Relaxed structures: Fm-3m Co2MnAl(110) on I41md NbP(001)

3 cells of Co2MnAl(110) on 6 of NbP(001), with [1-1-2] along [010]; the film is strained by +2.3% and −3.5% in the plane and +0.7% along its normal. The learned potential PET-MAD placed the film on the substrate, for up to three pairs of terminations. DFT then relaxed up to 6 Å on each side of the interface, with the rest of the substrate held and the rest of the film rigid, and the same atoms of each slab alone.

The interface (18 Al, 36 Co, 18 Mn, 30 Nb and 30 P atoms), relaxed in r2SCAN+rVV10:
132
Lattice="6.6686 0 0 0 10.0029 0 0 0 38.4" pbc="T T F"
P 1.668 1.659 6.911
P 5.002 1.659 6.911
P 1.668 4.993 6.911
P 5.002 4.993 6.911
P 1.668 8.327 6.911
P 5.002 8.327 6.911
Nb 0.003 3.326 7.794
Nb 3.338 3.326 7.794
Nb 0.003 6.66 7.794
Nb 3.338 6.66 7.794
Nb 0.003 9.994 7.794
Nb 3.338 9.994 7.794
P 0.002 1.66 9.731
P 3.336 1.66 9.731
P 0.002 4.994 9.731
P 3.336 4.994 9.731
P 0.002 8.328 9.731
P 3.336 8.328 9.731
Nb 1.668 3.328 10.697
Nb 5.003 3.328 10.697
Nb 1.668 6.662 10.697
Nb 5.003 6.662 10.697
Nb 1.668 9.997 10.697
Nb 5.003 9.997 10.697
P 0 0 12.587
P 3.334 0 12.587
P 0 3.334 12.587
P 3.334 3.334 12.587
P 0 6.669 12.587
P 3.334 6.669 12.587
Nb 1.667 1.667 13.53
Nb 5.002 1.667 13.53
Nb 1.667 5.002 13.53
Nb 5.002 5.002 13.53
Nb 1.667 8.336 13.53
Nb 5.002 8.336 13.53
P 1.661 0.005 15.436
P 4.995 0.005 15.434
P 1.667 3.331 15.432
P 4.999 3.331 15.435
P 1.664 6.671 15.427
P 4.996 6.671 15.427
Nb 3.328 1.668 16.39
Nb 6.666 1.672 16.4
Nb 3.333 5.007 16.372
Nb 6.664 5.002 16.372
Nb 3.324 8.334 16.376
Nb 6.666 8.335 16.373
P 1.669 1.69 18.33
P 4.992 1.662 18.338
P 1.66 5.011 18.291
P 5.02 5.009 18.291
P 1.622 8.316 18.31
P 5.001 8.34 18.294
Nb 3.356 3.377 19.196
Nb 3.327 6.677 19.199
Nb 3.285 9.968 19.178
Nb 6.663 0.012 19.282
Nb 0.006 3.35 19.254
Nb 6.647 6.659 19.253
Co 4.324 0.915 21.295
Co 2.071 2.579 21.302
Co 2.033 7.634 21.281
Al 2.043 5.086 21.371
Co 4.355 5.86 21.364
Al 4.334 8.396 21.426
Co 6.47 4.298 21.494
Co 6.565 9.213 21.532
Mn 2.094 0.09 21.584
Al 6.529 1.746 21.601
Mn 4.292 3.42 21.62
Mn 6.524 6.752 21.714
Mn 3.184 6.753 23.429
Mn 5.397 0.093 23.495
Co 0.96 0.907 23.539
Al 3.183 1.75 23.463
Co 5.411 2.586 23.54
Mn 0.969 3.412 23.485
Co 3.162 4.261 23.492
Co 0.989 5.885 23.522
Co 5.387 7.617 23.533
Al 0.988 8.4 23.545
Co 3.205 9.249 23.496
Al 5.393 5.097 23.559
Mn 2.078 0.078 25.527
Co 4.289 0.925 25.507
Al 6.518 1.748 25.54
Co 2.075 2.577 25.505
Mn 4.287 3.423 25.528
Co 6.52 4.245 25.521
Al 2.076 5.074 25.539
Co 4.284 5.931 25.514
Mn 6.519 6.75 25.533
Co 2.08 7.574 25.509
Al 4.29 8.429 25.539
Co 6.517 9.254 25.518
Mn 5.406 0.083 27.533
Co 0.961 0.917 27.533
Al 3.183 1.75 27.533
Co 5.406 2.584 27.533
Mn 0.961 3.417 27.533
Co 3.183 4.251 27.533
Al 5.406 5.085 27.533
Co 0.961 5.918 27.533
Mn 3.183 6.752 27.533
Co 5.406 7.585 27.533
Al 0.961 8.419 27.533
Co 3.183 9.253 27.533
Mn 2.072 0.083 29.543
Co 4.295 0.917 29.543
Al 6.518 1.75 29.543
Co 2.072 2.584 29.543
Mn 4.295 3.417 29.543
Co 6.518 4.251 29.543
Al 2.072 5.085 29.543
Co 4.295 5.918 29.543
Mn 6.518 6.752 29.543
Co 2.072 7.585 29.543
Al 4.295 8.419 29.543
Co 6.518 9.253 29.543
Mn 5.406 0.083 31.553
Co 0.961 0.917 31.553
Al 3.183 1.75 31.553
Co 5.406 2.584 31.553
Mn 0.961 3.417 31.553
Co 3.183 4.251 31.553
Al 5.406 5.085 31.553
Co 0.961 5.918 31.553
Mn 3.183 6.752 31.553
Co 5.406 7.585 31.553
Al 0.961 8.419 31.553
Co 3.183 9.253 31.553

The strained slab of Fm-3m Co2MnAl(110) alone (18 Al, 36 Co and 18 Mn atoms), relaxed in r2SCAN+rVV10:
72
Lattice="6.6686 0 0 0 10.0029 0 0 0 24" pbc="T T F"
Co 4.333 1.287 6.913
Co 2.077 2.985 6.913
Co 6.556 4.621 6.913
Co 4.3 6.319 6.913
Co 2.11 7.955 6.913
Co 6.523 9.653 6.913
Mn 2.094 0.468 7.021
Al 6.539 2.136 7.028
Mn 4.316 3.803 7.021
Al 2.094 5.47 7.028
Mn 6.539 7.137 7.021
Al 4.316 8.804 7.028
Mn 5.428 0.469 8.952
Co 0.987 1.301 9.002
Al 3.205 2.136 8.97
Co 5.423 2.97 9.002
Mn 0.982 3.803 8.952
Co 3.21 4.635 9.002
Al 5.428 5.47 8.97
Co 0.977 6.305 9.002
Mn 3.205 7.137 8.952
Co 5.433 7.97 9.002
Al 0.982 8.804 8.97
Co 3.2 9.639 9.002
Mn 2.094 0.469 11.005
Co 4.316 1.305 10.991
Al 6.539 2.136 11.001
Co 2.095 2.967 10.991
Mn 4.316 3.803 11.005
Co 6.538 4.639 10.991
Al 2.094 5.47 11.001
Co 4.317 6.302 10.991
Mn 6.539 7.137 11.005
Co 2.093 7.974 10.991
Al 4.316 8.805 11.001
Co 6.54 9.636 10.991
Mn 5.428 0.469 13.005
Co 0.982 1.303 13.005
Al 3.205 2.136 13.005
Co 5.428 2.97 13.005
Mn 0.982 3.803 13.005
Co 3.205 4.637 13.005
Al 5.428 5.471 13.005
Co 0.982 6.304 13.005
Mn 3.205 7.138 13.005
Co 5.428 7.971 13.005
Al 0.982 8.805 13.005
Co 3.205 9.638 13.005
Mn 2.094 0.469 15.015
Co 4.316 1.303 15.015
Al 6.539 2.136 15.015
Co 2.094 2.97 15.015
Mn 4.316 3.803 15.015
Co 6.539 4.637 15.015
Al 2.094 5.471 15.015
Co 4.316 6.304 15.015
Mn 6.539 7.138 15.015
Co 2.094 7.971 15.015
Al 4.316 8.805 15.015
Co 6.539 9.638 15.015
Mn 5.428 0.469 17.025
Co 0.982 1.303 17.025
Al 3.205 2.136 17.025
Co 5.428 2.97 17.025
Mn 0.982 3.803 17.025
Co 3.205 4.637 17.025
Al 5.428 5.471 17.025
Co 0.982 6.304 17.025
Mn 3.205 7.138 17.025
Co 5.428 7.971 17.025
Al 0.982 8.805 17.025
Co 3.205 9.638 17.025
